Relaxed structures: amorphous Ga45In45Zn10 oxide

A learned potential made each cell by melting and quenching, and DFT then relaxed it at 0 K.

A cell of the glass, with its volume free (Ga18In18O58Zn4), relaxed in r2SCAN+rVV10:
98
Lattice="10.6637 0 0 0 10.6637 0 0 0 10.6637" pbc="T T T"
O 0.005 5.945 0.116
Ga 9.709 9.994 0.2
O 2.384 9.358 0.406
O 9.656 3.073 0.649
O 5.192 0.464 0.82
O 8.66 8.57 0.759
In 3.517 4.32 0.92
O 8.026 5.603 0.947
In 6.815 9.8 0.868
In 3.818 7.834 1.008
Ga 5.978 2.061 1.234
O 5.9 7.85 1.203
O 0.018 0.318 1.387
Ga 0.845 2.073 1.366
O 1.76 3.699 1.78
In 9.585 6.862 1.788
O 2.596 1.053 2.114
O 4.027 5.962 2.071
O 7.498 1.689 2.181
O 4.865 3.185 2.232
In 1.552 9.81 2.35
In 8.786 3.313 2.671
O 0.268 8.167 2.704
O 3.285 8.647 2.871
O 6.556 9.817 2.942
O 9.975 5.1 3.066
O 0.008 2.332 3.236
Zn 6.632 7.955 3.176
In 5.466 5.041 3.338
O 8.441 7.405 3.583
Ga 7.399 0.571 3.731
In 3.795 1.852 3.655
In 1.127 4.236 3.755
O 7.368 4.472 3.751
Ga 3.447 7.303 4.083
Ga 9.836 8.641 4.148
O 9.002 10.27 4.166
O 2.367 5.849 4.331
O 5.323 6.99 4.346
O 0.906 10.305 4.353
Ga 10.148 1.053 4.523
O 5.718 1.214 4.571
O 8.386 1.976 4.66
O 2.534 3.055 4.871
In 8.87 5.679 4.869
O 4.995 3.855 5.004
O 3.369 0.458 5.482
Ga 2.095 9.721 5.618
In 6.758 2.922 5.678
O 0.095 4.793 5.747
O 10.415 7.695 5.654
O 2.868 8.097 5.726
In 1.439 6.449 6.145
Zn 6.043 7.576 6.087
Ga 5.095 0.376 6.175
O 0.077 1.577 6.264
Zn 1.987 1.739 6.272
Ga 3.737 3.997 6.326
O 7.815 6.852 6.304
O 8.189 4.206 6.365
O 5.694 9.42 6.772
O 3.12 5.538 7.116
O 8.865 9.751 7.149
In 9.874 3.376 7.221
O 6.21 1.43 7.267
O 1.345 10.103 7.252
O 3.092 2.673 7.513
In 9.344 7.774 7.531
O 5.559 4.223 7.598
Ga 10.331 0.142 7.696
Zn 7.29 5.396 7.676
O 5.506 7.05 7.915
O 0.832 7.152 8.161
O 9.225 1.539 8.318
In 7.374 10.658 8.259
Ga 4.918 8.797 8.482
O 0.664 4.024 8.573
Ga 4.165 5.949 8.647
O 3.705 10.196 8.747
O 8.431 6.528 8.95
O 8.54 3.917 8.981
In 1.892 8.969 9
Ga 2.277 3.135 9.11
Ga 5.573 3.537 9.282
Ga 1.032 5.706 9.298
O 10.558 9.643 9.28
O 3.566 7.578 9.513
O 6.479 9.121 9.471
O 2.704 5.012 9.735
Ga 8.592 2.233 9.98
O 4.04 2.78 10.104
O 5.348 5.302 10.071
O 1.58 1.779 10.196
O 8.19 0.376 10.34
O 6.757 2.655 10.34
In 6.908 6.89 10.313
Ga 9.208 4.856 10.39
In 3.341 0.641 10.607

A cell of the glass, with its volume free (Ga18In18O58Zn4), relaxed in r2SCAN+rVV10:
98
Lattice="10.6814 0 0 0 10.6814 0 0 0 10.6814" pbc="T T T"
O 6.515 6.476 0.018
In 8.732 0.584 0.201
O 7.701 3.799 0.409
Zn 0.444 6.011 0.357
O 5.058 4.061 0.56
Zn 6.133 9.631 0.735
O 6.627 0.929 0.847
O 10.271 4.41 0.845
In 8.142 7.37 0.869
Ga 2.68 0.481 1.031
Ga 0.611 2.767 1.004
O 2.401 3.452 0.983
Ga 0.385 8.87 1.088
Zn 3.321 7.902 1.28
O 9.527 2.087 1.423
O 2.106 9.56 1.607
O 1.176 7.206 1.695
O 4.13 1.335 1.841
O 3.453 5.927 1.848
O 4.781 8.981 1.927
Ga 8.707 4.072 2.028
O 1.51 1.47 2.217
Ga 4.94 4.933 2.209
O 8.478 5.932 2.415
O 7.44 8.555 2.481
O 10.289 9.562 2.647
Ga 2.949 2.835 2.796
In 6.111 1.457 2.86
O 4.699 3.382 3.269
O 7.352 3.107 3.405
In 1.889 6.237 3.435
Ga 8.648 9.579 3.398
O 5.835 5.719 3.541
O 8.018 0.562 3.597
O 1.747 4.17 3.586
O 9.762 3.715 3.72
In 1.118 10.588 3.701
In 7.354 6.957 3.937
In 4.521 9.14 3.936
Ga 8.851 2.098 4.219
O 3.31 7.409 4.409
O 5.377 0.394 4.472
O 2.718 2.167 4.709
O 0.096 6.486 4.662
O 10.614 1.42 4.775
O 2.913 10.256 4.795
Ga 1.045 2.974 4.861
In 6.08 4.098 4.851
O 8.593 8.432 4.932
Ga 9.802 4.981 5.062
O 5.832 8.036 5.229
O 0.487 9.388 5.396
Ga 4.074 1.21 5.52
O 8.061 5.481 5.598
Ga 10.247 7.894 5.759
Ga 4.154 6.894 5.994
O 8.328 2.23 6.061
O 5.283 2.659 6.262
O 0.221 3.958 6.25
O 5.09 5.279 6.281
In 7.234 9.063 6.492
In 1.96 9.995 6.707
O 2.533 6.185 6.792
In 9.809 1.119 7.024
O 3.595 0.579 7.265
O 9.018 9.901 7.303
O 6.236 10.622 7.326
O 1.096 1.152 7.383
Ga 8.145 6.117 7.414
O 9.746 7.111 7.383
O 4.044 8.327 7.427
In 6.906 1.868 7.54
Zn 1.503 4.698 7.496
Ga 4.604 3.99 7.607
O 7.007 7.492 7.864
Ga 4.674 10.044 8.101
O 2.904 3.452 8.186
O 1.111 8.96 8.277
In 2.225 7.313 8.489
O 7.968 4.73 8.591
Ga 1.988 1.933 8.791
O 8.621 1.662 8.88
O 5.74 2.886 8.919
O 4.893 5.317 8.946
In 9.737 8.882 8.963
In 5.369 7.437 9.224
O 1.381 5.53 9.361
In 9.294 3.519 9.73
O 0.522 2.559 9.771
O 5.039 9.481 9.765
O 3.122 1.057 9.999
Ga 6.463 4.692 9.995
O 3.438 7.194 10.155
In 3.196 5.018 10.47
O 7.905 9.306 10.475
O 10.55 10.199 10.506
O 10.002 7.543 10.591
In 4.989 1.999 10.66

A cell of the glass, with its volume free (Ga18In18O58Zn4), relaxed in r2SCAN+rVV10:
98
Lattice="10.5618 0 0 0 10.5618 0 0 0 10.5618" pbc="T T T"
In 9.465 0.957 0.141
O 3.293 6.307 0.059
O 0.346 7.012 0.06
O 2.422 8.814 0.211
O 3.847 3.673 0.258
O 5.43 8.364 0.279
O 6.704 2.736 0.502
O 4.761 0.751 0.552
O 6.252 5.332 0.661
O 8.048 7.817 0.799
O 7.563 0.075 0.994
Ga 2.008 7.104 1.269
Ga 0.528 3.953 1.43
In 4.002 9.548 1.448
O 9.652 2.574 1.534
In 8.001 3.966 1.628
Zn 9.658 7.093 1.645
Ga 6.158 1.375 1.749
Ga 1.443 0.903 1.785
In 4.883 6.373 1.759
O 1.759 5.307 2.018
O 1.8 2.701 2.142
Ga 3.519 3.443 2.064
O 9.731 5.152 2.187
O 10.382 0.177 2.401
In 7.381 9.056 2.524
O 3.539 7.733 2.553
O 0.785 7.76 2.603
O 2.701 0.021 2.749
O 4.797 2.259 2.911
O 5.473 10.051 3.014
O 7.405 1.963 3.068
O 4.18 4.858 3.092
Ga 9.148 1.356 3.245
O 6.231 7.326 3.203
O 8.902 7.775 3.428
O 7.128 4.529 3.456
In 0.667 5.929 3.754
In 10.515 9.06 4.034
O 8.437 10.249 4.012
In 3.975 0.763 4.259
In 7.775 6.258 4.272
In 4.755 8.32 4.319
O 9.97 2.501 4.471
In 6.231 3.016 4.601
Ga 3.581 5.045 4.827
O 1.8 4.79 5.12
O 9.619 5.47 5.115
O 2.893 2.207 5.29
O 0.603 10.339 5.445
O 4.009 6.754 5.523
O 0.949 7.314 5.507
O 3.606 9.613 5.588
In 0.971 1.828 5.661
Ga 9.263 3.76 5.657
Ga 7.783 9.918 5.702
O 6.193 9.063 5.844
O 5.423 1.3 5.86
O 4.864 4.21 5.885
O 7.608 3.34 6.237
O 7.153 6.271 6.247
O 8.969 8.605 6.416
Ga 0.818 5.612 6.627
O 8.569 0.674 6.691
In 2.483 8.035 6.719
O 0.108 3.75 6.936
In 4.025 2.619 7.044
Ga 4.976 9.952 6.985
In 5.32 6.288 7.16
Ga 8.44 7.084 7.271
In 10.205 10.069 7.376
O 0.879 1.26 7.711
O 4.384 8.218 7.826
In 7.624 2.041 7.868
O 2.183 6.064 7.886
O 9.963 6.237 7.863
O 3.843 0.552 8.13
O 1.384 9.134 8.147
O 2.537 3.301 8.36
O 6.41 10.523 8.467
O 5.691 2.607 8.611
Ga 0.571 2.883 8.591
O 7.234 7.374 8.707
O 4.863 5.136 8.781
Zn 2.113 0.29 8.944
O 9.287 2.313 9.106
Ga 2.967 4.902 9.306
Ga 5.144 0.991 9.391
O 9.416 9.741 9.46
Ga 10.236 5.642 9.582
Zn 3.888 7.892 9.636
Zn 0.594 8.784 9.91
In 7.285 9.234 9.879
O 0.771 4.193 10.037
Ga 5.541 3.893 10.101
O 8.598 5.074 10.187
Ga 7.383 6.431 10.291
O 1.089 0.844 10.518

A cell of the glass, with its volume free (Ga18In18O58Zn4), relaxed in r2SCAN+rVV10:
98
Lattice="10.6384 0 0 0 10.6384 0 0 0 10.6384" pbc="T T T"
O 4.202 1.165 0.043
O 1.452 2.186 0.143
O 9.688 0.169 0.185
O 7.313 5.496 0.291
O 6.637 2.822 0.388
O 9.499 3.11 0.622
In 6.52 8.461 0.553
O 1.966 10.104 0.633
O 2.014 4.793 0.798
In 0.089 9.079 0.936
O 3.199 7.231 0.97
Ga 7.933 3.098 1.609
Ga 1.479 6.499 1.559
Ga 1.794 1.095 1.704
In 3.904 3.675 1.697
O 4.989 9.355 1.738
O 10.348 5.752 1.788
Ga 9.106 0.546 1.941
Zn 4.682 0.579 1.943
In 0.492 3.686 1.862
Ga 3.102 8.897 1.952
Ga 6.668 5.667 2.08
O 6.762 7.45 2.393
O 9.126 9.381 2.366
O 5.196 2.269 2.535
O 1.325 8.262 2.521
O 0.085 1.224 2.637
O 2.303 2.704 2.617
O 4.934 5.248 2.646
O 7.964 1.657 2.84
O 7.856 4.483 2.85
O 2.911 0.044 2.858
O 2.037 5.741 3.357
O 3.748 7.983 3.729
O 10.294 3.715 3.843
Ga 3.788 6.137 3.784
In 5.772 8.672 3.836
Ga 9.231 8.99 4.144
In 6.062 1.989 4.35
Ga 10.267 1.781 4.459
Zn 1.677 8.292 4.533
O 5.246 10.543 4.524
Ga 8.519 4.067 4.648
In 0.455 5.574 4.693
In 3.044 0.845 4.752
O 10.367 7.664 4.861
O 7.642 8.429 4.922
O 9.753 10.584 4.961
O 6.726 3.94 5.146
O 4.146 2.459 5.313
O 1.153 1.632 5.534
O 4.296 5.695 5.516
O 9.062 2.589 5.736
O 2.113 9.817 5.693
O 9.292 5.374 5.877
O 6.643 1.314 6.222
O 1.551 4.703 6.253
Ga 5.906 5.086 6.269
O 2.09 7.376 6.479
O 4.89 8.307 6.516
Zn 5.946 10.159 6.49
In 8.701 7.486 6.593
In 0.24 10.541 6.717
Ga 2.953 5.751 6.819
Zn 1.504 2.877 6.914
Ga 3.255 9.037 6.988
O 6.946 6.364 7.125
Ga 7.911 2.131 7.257
In 4.693 2.22 7.284
O 4.154 0.106 7.514
Ga 9.656 4.622 7.626
O 5.046 4.4 7.731
O 10.042 8.809 7.677
O 7.235 9.044 7.687
Ga 5.954 7.729 7.902
O 9.032 0.966 8.142
O 8.082 3.817 8.109
O 2.892 2.511 8.249
O 0.96 0.584 8.483
O 0.316 3.566 8.45
O 9.804 6.248 8.481
In 1.001 7.525 8.46
O 6.265 2.077 8.612
O 2.674 5.904 8.721
O 2.623 8.844 8.719
In 8.554 9.807 9.128
In 2.8 0.288 9.346
In 6.38 4.207 9.427
In 10.323 1.868 9.631
In 2.282 3.885 9.602
O 5.385 7.415 9.628
Ga 3.891 6.404 10.134
Ga 5.986 1.269 10.224
O 4.437 4.595 10.436
O 6.929 10.38 10.441
O 0.588 7.365 10.541
O 8.504 8.163 10.475
In 9.306 6.235 10.635

A cell of the glass, with its volume free (Ga18In18O58Zn4), relaxed in r2SCAN+rVV10:
98
Lattice="10.7364 0 0 0 10.7364 0 0 0 10.7364" pbc="T T T"
In 9.665 10.004 0.048
Ga 4.91 10.706 0.031
In 2.12 8.417 0.077
O 0.025 2.332 0.468
O 0.899 10.077 0.576
In 7.537 7.334 0.697
In 8.584 2.547 0.949
Ga 10.503 6.134 0.92
O 3.855 4.388 1.067
O 3.363 6.949 1.136
O 3.652 9.635 1.056
O 1.033 4.83 1.201
O 6.126 8.74 1.152
O 8.665 0.591 1.345
O 6.678 3.283 1.468
O 8.754 5.832 1.47
O 0.591 7.655 1.457
Ga 5.573 4.79 1.619
O 5.594 0.657 1.684
O 8.804 8.74 1.685
O 2.351 1.627 1.888
Ga 4.655 7.955 2.003
Ga 2.587 5.514 2.144
In 0.802 2.869 2.45
In 7.305 10.226 2.403
O 9.473 3.55 2.624
O 5.803 6.363 2.636
In 3.468 0.116 2.776
Ga 10.183 8.254 2.824
Ga 5.864 2.186 2.88
Ga 8.911 5.229 3.303
O 5.16 3.937 3.391
O 2.038 4.176 3.551
O 9.987 6.645 3.737
O 2.42 6.662 3.717
O 4.379 8.774 3.669
O 7.324 1.471 3.819
O 4.454 1.455 4.006
O 0.076 1.683 4.08
O 10.07 9.499 4.118
O 7.118 9.562 4.3
Ga 5.958 5.4 4.386
O 2.238 10.282 4.4
In 8.973 2.578 4.467
O 7.655 4.6 4.516
In 3.526 3.231 4.618
Ga 0.513 0.058 4.696
In 0.903 5.83 4.922
In 2.62 8.335 5.03
Ga 5.729 8.563 4.966
O 10.173 4.337 5.129
O 6.439 6.927 5.338
In 6.987 0.381 5.798
O 4.712 4.705 5.786
O 0.8 7.755 5.904
Zn 9.718 8.67 5.962
O 2.633 2.255 6.263
O 5.288 9.771 6.308
Zn 3.869 0.676 6.383
O 8.397 2.025 6.428
O 5.512 1.712 6.504
O 3.887 7.52 6.497
O 0.032 10.517 6.502
O 1.951 5.022 6.639
In 9.14 4.604 6.844
O 8.1 9.537 6.915
Ga 3.605 5.79 6.952
Zn 7.185 6.9 7.101
O 9.198 6.771 7.158
In 5.697 3.52 7.305
Ga 1.656 3.311 7.366
O 2.964 9.999 7.36
In 9.68 1.173 7.823
O 10.533 3.307 7.806
O 7.293 4.874 7.754
Ga 4.489 8.918 7.915
Ga 1.235 9.975 7.865
O 6.13 7.811 8.376
O 4.36 5.052 8.477
Ga 9.967 7.403 8.72
Ga 7.35 9.455 8.662
O 0.78 0.796 8.794
O 0.574 8.623 8.962
O 8.553 0.165 9.25
O 2.07 3.389 9.189
O 5.657 10.157 9.173
O 3.531 8.014 9.311
O 5.932 3.048 9.358
Ga 7.133 4.409 9.634
Zn 4.846 6.667 9.598
O 8.551 8.228 9.723
O 10.508 5.999 9.788
In 0.172 3.93 9.88
In 3.973 3.359 10.021
O 8.755 3.716 9.985
O 3.73 1.274 10.112
In 1.725 1.123 10.656
O 6.286 5.737 10.658

A cell of the glass, with its volume free (Ga18In18O58Zn4), relaxed in r2SCAN+rVV10:
98
Lattice="10.6204 0 0 0 10.6204 0 0 0 10.6204" pbc="T T T"
Ga 2.232 4.027 0.037
Zn 4.733 5.647 0.143
O 10.356 8.835 0.162
O 6.667 5.365 0.407
O 5.186 9.903 0.449
O 0.79 0.982 0.659
O 2.534 9.553 0.798
Ga 2.644 0.806 1.222
O 3.644 4.547 1.238
Ga 5.82 0.843 1.349
Zn 10.316 2.549 1.29
In 8.469 9.067 1.368
O 1.026 4.073 1.524
Ga 4.377 8.521 1.46
Ga 0.761 9.379 1.698
In 10.421 5.779 1.883
Ga 6.909 6.18 2.015
O 1.08 7.493 2.153
O 4.174 1.056 2.297
O 6.726 2.257 2.259
O 5.94 7.716 2.32
O 7.074 10.263 2.506
O 8.611 6.77 2.581
O 1.734 0.156 2.923
O 9.856 9.607 2.94
O 9.82 2.05 3.033
In 2.761 4.136 2.992
O 3.706 8.665 3.197
O 6.185 5.153 3.391
In 8.05 1.234 3.584
Ga 6.055 3.317 3.574
Ga 0.723 1.43 3.83
O 10.374 5.289 3.968
In 1.992 7.642 4.03
In 6.386 8.82 4.023
In 3.633 10.595 4.051
O 1.578 3.004 4.196
O 4.342 3.392 4.335
O 2.896 5.808 4.288
Ga 9.142 6.623 4.469
O 7.18 2.708 4.902
In 4.862 5.674 4.951
O 8.191 8.284 5.016
Ga 9.684 9.546 5.016
O 5.458 10.357 5.033
O 0.105 7.724 5.096
O 0.217 0.527 5.322
O 8.328 0.267 5.408
O 2.836 1.095 5.569
In 0.703 4.301 5.578
O 5.61 7.558 5.623
O 2.716 8.863 5.714
O 8.166 5.933 5.895
Ga 3.72 2.663 5.999
In 7.739 3.928 6.549
O 5.686 4.553 6.488
In 6.495 0.529 6.632
Ga 4.196 8.229 6.648
Zn 9.482 1.403 6.711
O 9.855 3.345 6.708
O 2.575 3.926 6.712
In 1.644 10.424 6.735
Ga 7.618 7.538 6.868
O 10.364 9.396 6.934
Ga 0.18 7.53 7.092
O 4.866 1.858 7.226
O 0.687 5.708 7.207
O 3.76 6.483 7.261
O 7.65 1.948 7.61
O 7.304 9.379 7.656
Ga 5.295 5.559 7.944
Ga 2.424 5.335 7.974
O 9.158 7.432 8.098
O 4.543 9.271 8.11
O 6.489 6.879 8.357
O 8.041 4.685 8.543
O 1.414 8.044 8.475
O 2.253 0.309 8.639
O 10.029 0.9 8.587
In 10.054 4.263 8.843
In 9.337 9.484 8.868
O 4.332 4.495 9.102
In 4.501 2.365 9.159
O 1.207 3.236 9.174
Ga 0.983 1.404 9.466
In 6.201 8.902 9.484
In 2.957 9.012 9.452
In 8.004 1.762 9.653
O 1.954 5.665 9.748
Ga 7.903 6.136 9.741
Zn 0.571 7.134 9.998
O 6.034 1.748 10.312
O 8 10.37 10.272
O 9.766 5.85 10.441
O 9.273 3.076 10.467
O 4.263 7.524 10.497
O 3.028 2.188 10.593
O 7.629 7.808 10.572
